Relaxed structures: P4/nmm LaSF(001) on Fm-3m Rb2TeCl6(110)

9 cells of LaSF(001) on 2 of Rb2TeCl6(110), with [1-30] along [1-1-2]; the film is strained by +2.5% and −3.3% in the plane and +0.5% along its normal. The learned potential PET-MAD placed the film on the substrate, for up to three pairs of terminations. DFT then relaxed up to 6 Å on each side of the interface, with the rest of the substrate held and the rest of the film rigid, and the same atoms of each slab alone.

The interface (72 Cl, 54 F, 54 La, 24 Rb, 54 S and 12 Te atoms), relaxed in r2SCAN+rVV10:
270
Lattice="7.1728 10.1438 0 -7.1728 10.1438 0 0 0 56" pbc="T T F"
Cl -1.698 5.077 6.898
Cl 1.705 5.08 6.891
Cl -1.698 15.221 6.898
Cl 1.705 15.224 6.891
Te -3.586 5.075 8.546
Te 3.587 5.075 8.546
Cl -3.584 7.625 8.649
Cl 3.588 7.625 8.649
Cl -3.59 12.666 8.636
Cl 3.583 12.666 8.636
Rb 0.001 2.741 8.867
Rb 0.001 7.406 8.88
Rb 0.001 12.885 8.867
Rb 0.001 17.55 8.88
Cl -5.401 10.148 10.399
Cl -1.777 10.15 10.402
Cl 1.772 10.148 10.399
Cl 5.395 10.15 10.402
Cl -1.827 5.067 10.463
Cl 1.826 5.071 10.464
Cl -1.827 15.211 10.463
Cl 1.826 15.215 10.464
Te 0 0.003 12.248
Rb -3.587 7.571 12.229
Rb 3.586 7.571 12.229
Te 0 10.147 12.248
Rb -3.586 12.713 12.225
Rb 3.587 12.713 12.225
Cl 0.002 2.545 12.288
Cl -0.004 7.601 12.287
Cl 0.002 12.689 12.288
Cl -0.004 17.745 12.287
Cl -1.79 5.072 14.038
Cl 1.79 5.072 14.038
Cl -5.376 10.144 14.044
Cl -1.796 10.144 14.044
Cl 1.796 10.144 14.044
Cl 5.376 10.144 14.044
Cl -1.79 15.216 14.038
Cl 1.79 15.216 14.038
Rb 0 2.536 15.834
Te -3.586 5.072 15.834
Te 3.586 5.072 15.834
Cl -3.586 7.612 15.834
Rb 0 7.608 15.834
Cl 3.586 7.612 15.834
Cl -3.586 12.675 15.834
Rb 0 12.68 15.834
Cl 3.586 12.675 15.834
Rb 0 17.752 15.834
Cl -1.79 5.072 17.63
Cl 1.79 5.072 17.63
Cl -5.376 10.144 17.624
Cl -1.796 10.144 17.624
Cl 1.796 10.144 17.624
Cl 5.376 10.144 17.624
Cl -1.79 15.216 17.63
Cl 1.79 15.216 17.63
Te 0 0 19.421
Cl 0 2.54 19.421
Rb -3.586 7.608 19.421
Cl 0 7.603 19.421
Rb 3.586 7.608 19.421
Te 0 10.144 19.421
Rb -3.586 12.68 19.421
Cl 0 12.684 19.421
Rb 3.586 12.68 19.421
Cl 0 17.747 19.421
Cl -1.79 5.072 21.21
Cl 1.79 5.072 21.21
Cl -5.376 10.144 21.217
Cl -1.796 10.144 21.217
Cl 1.796 10.144 21.217
Cl 5.376 10.144 21.217
Cl -1.79 15.216 21.21
Cl 1.79 15.216 21.21
Rb -0.06 7.53 22.919
Cl -3.73 12.674 22.941
Rb 0.119 12.784 22.942
Te -3.586 5.076 22.98
Te 3.578 5.059 22.996
Cl -3.55 7.613 23.008
Cl 3.667 7.595 22.955
Cl 3.548 12.665 22.998
Rb -0.01 17.985 23.133
Rb -0.039 2.263 23.151
Cl 1.693 15.305 24.716
Cl -1.731 4.96 24.765
Cl 1.756 5.158 24.825
Cl 1.615 9.665 24.801
Cl -1.659 10.839 24.798
Cl -1.816 15.095 24.857
Cl -5.607 10.059 25.131
Cl 5.47 10.136 25.115
Cl -1.06 7.902 26.097
Cl 0.886 12.537 26.333
Rb 3.8 7.535 26.403
Rb -4.017 12.687 26.427
Te -0.059 10.188 26.532
Rb 3.995 12.865 26.514
Rb -4.089 7.29 26.599
Te 7.066 10.063 27.528
Cl 0.092 2.477 27.715
Cl -0.304 17.654 27.684
Cl 1.401 8.513 28.109
Cl 4.49 10.298 28.133
Cl -1.7 11.527 28.124
Cl -4.73 9.838 28.159
S 0.668 5.518 30.102
S 7.045 10.05 30.072
S 4.585 13.483 30.06
S -0.931 14.566 30.099
S 2.328 16.753 30.061
S 3.923 7.67 30.199
S -1.741 8.818 30.169
S 1.469 11.261 30.156
S -4.17 12.423 30.214
La 1.059 8.339 30.946
La -0.513 17.262 30.94
La 0.251 2.828 30.95
La -4.447 9.457 31.028
La 4.185 10.631 31.014
La -1.318 11.746 30.97
La 1.855 13.997 31.047
La 3.457 4.974 31.118
La -2.119 6.089 31.068
F 5.86 11.731 32.508
F 1.046 18.496 32.51
F 1.805 3.862 32.648
F -0.944 4.395 32.638
F -0.506 7.205 32.618
F 5.491 8.957 32.601
F 2.651 9.47 32.576
F -0.132 10.042 32.63
F -2.912 10.614 32.585
F -5.752 11.13 32.605
F 0.25 12.879 32.616
F 3.452 15.112 32.629
F 0.681 15.687 32.634
F -2.066 16.227 32.646
F 2.251 6.659 32.665
F -3.34 7.773 32.669
F 3.076 12.307 32.661
F -2.509 13.426 32.671
La 0.664 5.542 34.242
La 3.867 7.793 34.201
La -1.712 8.916 34.217
La 7.041 10.042 34.221
La 1.451 11.166 34.214
La -4.129 12.293 34.207
La 4.654 13.421 34.242
La -0.924 14.544 34.24
La 2.253 16.805 34.242
S 0.266 2.716 35.051
S 3.454 4.97 35.051
S -2.124 6.097 35.051
S 1.063 8.351 35.051
S -4.515 9.479 35.051
S 4.251 10.606 35.051
S -1.328 11.733 35.051
S 1.86 13.987 35.051
S -0.531 17.368 35.051
S 0.667 5.533 37.16
S 3.855 7.788 37.16
S -1.724 8.915 37.16
S 7.043 10.042 37.16
S 1.464 11.169 37.16
S -4.115 12.296 37.16
S 4.652 13.423 37.16
S -0.927 14.55 37.16
S 2.261 16.804 37.16
La 0.267 2.715 37.985
La 3.455 4.969 37.985
La -2.124 6.096 37.985
La 1.064 8.35 37.985
La -4.515 9.477 37.985
La 4.252 10.604 37.985
La -1.327 11.732 37.985
La 1.861 13.986 37.985
La -0.53 17.367 37.985
F 1.86 3.843 39.572
F -0.93 4.407 39.606
F 2.258 6.661 39.606
F -0.53 7.224 39.572
F -3.321 7.788 39.606
F 5.446 8.915 39.606
F 2.657 9.478 39.572
F -0.133 10.042 39.606
F -2.921 10.605 39.572
F -5.712 11.169 39.606
F 5.845 11.732 39.572
F 3.055 12.296 39.606
F 0.266 12.859 39.572
F -2.524 13.423 39.606
F 3.454 15.114 39.572
F 0.664 15.678 39.606
F -2.124 16.241 39.572
F 1.064 18.495 39.572
La 0.665 5.534 41.193
La 3.853 7.788 41.193
La -1.726 8.915 41.193
La 7.04 10.043 41.193
La 1.462 11.17 41.193
La -4.117 12.297 41.193
La 4.649 13.424 41.193
La -0.929 14.551 41.193
La 2.259 16.805 41.193
S 0.266 2.716 42.018
S 3.454 4.97 42.018
S -2.124 6.097 42.018
S 1.063 8.351 42.018
S -4.515 9.479 42.018
S 4.251 10.606 42.018
S -1.328 11.733 42.018
S 1.86 13.987 42.018
S -0.531 17.368 42.018
S 0.667 5.533 44.127
S 3.855 7.788 44.127
S -1.724 8.915 44.127
S 7.043 10.042 44.127
S 1.464 11.169 44.127
S -4.115 12.296 44.127
S 4.652 13.423 44.127
S -0.927 14.55 44.127
S 2.261 16.804 44.127
La 0.265 2.713 44.952
La 3.453 4.968 44.952
La -2.126 6.095 44.952
La 1.062 8.349 44.952
La -4.517 9.476 44.952
La 4.25 10.603 44.952
La -1.329 11.73 44.952
La 1.859 13.984 44.952
La -0.532 17.366 44.952
F 1.864 3.838 46.546
F -0.527 7.22 46.546
F 2.661 9.474 46.546
F -2.918 10.601 46.546
F 5.849 11.728 46.546
F 0.27 12.855 46.546
F 3.458 15.109 46.546
F -2.121 16.236 46.546
F 1.067 18.491 46.546
F -0.927 4.401 46.592
F 2.261 6.655 46.592
F -3.318 7.782 46.592
F 5.449 8.909 46.592
F -0.13 10.036 46.592
F -5.708 11.163 46.592
F 3.058 12.29 46.592
F -2.521 13.417 46.592
F 0.667 15.672 46.592
La 0.665 5.525 48.194
La 3.853 7.779 48.194
La -1.726 8.906 48.194
La 7.041 10.034 48.194
La 1.462 11.161 48.194
La -4.117 12.288 48.194
La 4.65 13.415 48.194
La -0.929 14.542 48.194
La 2.259 16.796 48.194
S 0.269 2.712 49.093
S 3.456 4.967 49.093
S -2.122 6.094 49.093
S 1.066 8.348 49.093
S -4.513 9.475 49.093
S 4.253 10.602 49.093
S -1.325 11.729 49.093
S 1.863 13.983 49.093
S -0.529 17.365 49.093

The strained slab of P4/nmm LaSF(001) alone (54 F, 54 La and 54 S atoms), relaxed in r2SCAN+rVV10:
162
Lattice="7.1728 10.1438 0 -7.1728 10.1438 0 0 0 33.6" pbc="T T F"
S 0.66 5.533 7.32
S 3.848 7.787 7.32
S -1.731 8.914 7.32
S 7.036 10.041 7.32
S 1.457 11.168 7.32
S -4.122 12.296 7.32
S 4.645 13.423 7.32
S -0.934 14.55 7.32
S 2.254 16.804 7.32
La 0.261 2.715 8.223
La 3.449 4.969 8.223
La -2.13 6.096 8.223
La 1.058 8.35 8.223
La -4.521 9.477 8.223
La 4.246 10.604 8.223
La -1.333 11.732 8.223
La 1.855 13.986 8.223
La -0.536 17.367 8.223
F 1.855 3.842 9.803
F -0.536 7.223 9.803
F 2.652 9.477 9.803
F -2.927 10.604 9.803
F 5.84 11.731 9.803
F 0.261 12.858 9.803
F 3.449 15.113 9.803
F -2.13 16.24 9.803
F 1.058 18.494 9.803
F -0.934 4.406 9.856
F 2.254 6.66 9.856
F -3.325 7.787 9.856
F 5.442 8.914 9.856
F -0.137 10.041 9.856
F -5.716 11.168 9.856
F 3.051 12.295 9.856
F -2.528 13.422 9.856
F 0.66 15.677 9.856
La 0.66 5.533 11.434
La 3.848 7.787 11.434
La -1.731 8.914 11.434
La 7.036 10.041 11.434
La 1.457 11.168 11.434
La -4.122 12.295 11.434
La 4.645 13.422 11.434
La -0.934 14.55 11.434
La 2.254 16.804 11.434
S 0.261 2.715 12.264
S 3.449 4.97 12.264
S -2.13 6.097 12.264
S 1.058 8.351 12.264
S -4.521 9.478 12.264
S 4.246 10.605 12.264
S -1.333 11.732 12.264
S 1.855 13.986 12.264
S -0.536 17.368 12.264
S 0.661 5.533 14.372
S 3.849 7.787 14.372
S -1.73 8.914 14.372
S 7.037 10.041 14.372
S 1.458 11.168 14.372
S -4.12 12.295 14.372
S 4.646 13.422 14.372
S -0.932 14.549 14.372
S 2.255 16.804 14.372
La 0.261 2.714 15.198
La 3.449 4.968 15.198
La -2.13 6.095 15.198
La 1.058 8.35 15.198
La -4.521 9.477 15.198
La 4.246 10.604 15.198
La -1.333 11.731 15.198
La 1.855 13.985 15.198
La -0.536 17.366 15.198
F 1.855 3.842 16.785
F -0.935 4.406 16.819
F 2.252 6.66 16.819
F -0.536 7.223 16.785
F -3.326 7.787 16.819
F 5.44 8.914 16.819
F 2.652 9.477 16.785
F -0.138 10.041 16.819
F -2.927 10.604 16.785
F -5.717 11.168 16.819
F 5.84 11.732 16.785
F 3.05 12.296 16.819
F 0.261 12.859 16.785
F -2.529 13.423 16.819
F 3.449 15.113 16.785
F 0.659 15.677 16.819
F -2.13 16.24 16.785
F 1.058 18.494 16.785
La 0.659 5.533 18.406
La 3.847 7.788 18.406
La -1.732 8.915 18.406
La 7.035 10.042 18.406
La 1.456 11.169 18.406
La -4.123 12.296 18.406
La 4.644 13.423 18.406
La -0.935 14.55 18.406
La 2.253 16.804 18.406
S 0.261 2.715 19.231
S 3.449 4.97 19.231
S -2.13 6.097 19.231
S 1.058 8.351 19.231
S -4.521 9.478 19.231
S 4.246 10.605 19.231
S -1.333 11.732 19.231
S 1.855 13.986 19.231
S -0.536 17.368 19.231
S 0.661 5.533 21.339
S 3.849 7.787 21.339
S -1.73 8.914 21.339
S 7.037 10.041 21.339
S 1.458 11.168 21.339
S -4.12 12.295 21.339
S 4.646 13.422 21.339
S -0.932 14.549 21.339
S 2.255 16.804 21.339
La 0.259 2.713 22.164
La 3.447 4.967 22.164
La -2.132 6.094 22.164
La 1.056 8.348 22.164
La -4.523 9.475 22.164
La 4.244 10.602 22.164
La -1.335 11.729 22.164
La 1.853 13.984 22.164
La -0.538 17.365 22.164
F 1.859 3.838 23.759
F -0.932 4.4 23.804
F 2.256 6.654 23.804
F -0.532 7.219 23.759
F -3.323 7.781 23.804
F 5.444 8.908 23.804
F 2.655 9.473 23.759
F -0.135 10.036 23.804
F -2.923 10.6 23.759
F -5.714 11.163 23.804
F 5.843 11.727 23.759
F 3.053 12.29 23.804
F 0.265 12.854 23.759
F -2.526 13.417 23.804
F 3.453 15.109 23.759
F 0.662 15.671 23.804
F -2.126 16.236 23.759
F 1.062 18.49 23.759
La 0.66 5.524 25.407
La 3.848 7.779 25.407
La -1.731 8.906 25.407
La 7.036 10.033 25.407
La 1.457 11.16 25.407
La -4.122 12.287 25.407
La 4.645 13.414 25.407
La -0.934 14.541 25.407
La 2.254 16.795 25.407
S 0.263 2.712 26.306
S 3.451 4.966 26.306
S -2.128 6.093 26.306
S 1.06 8.347 26.306
S -4.519 9.474 26.306
S 4.248 10.601 26.306
S -1.331 11.729 26.306
S 1.857 13.983 26.306
S -0.534 17.364 26.306
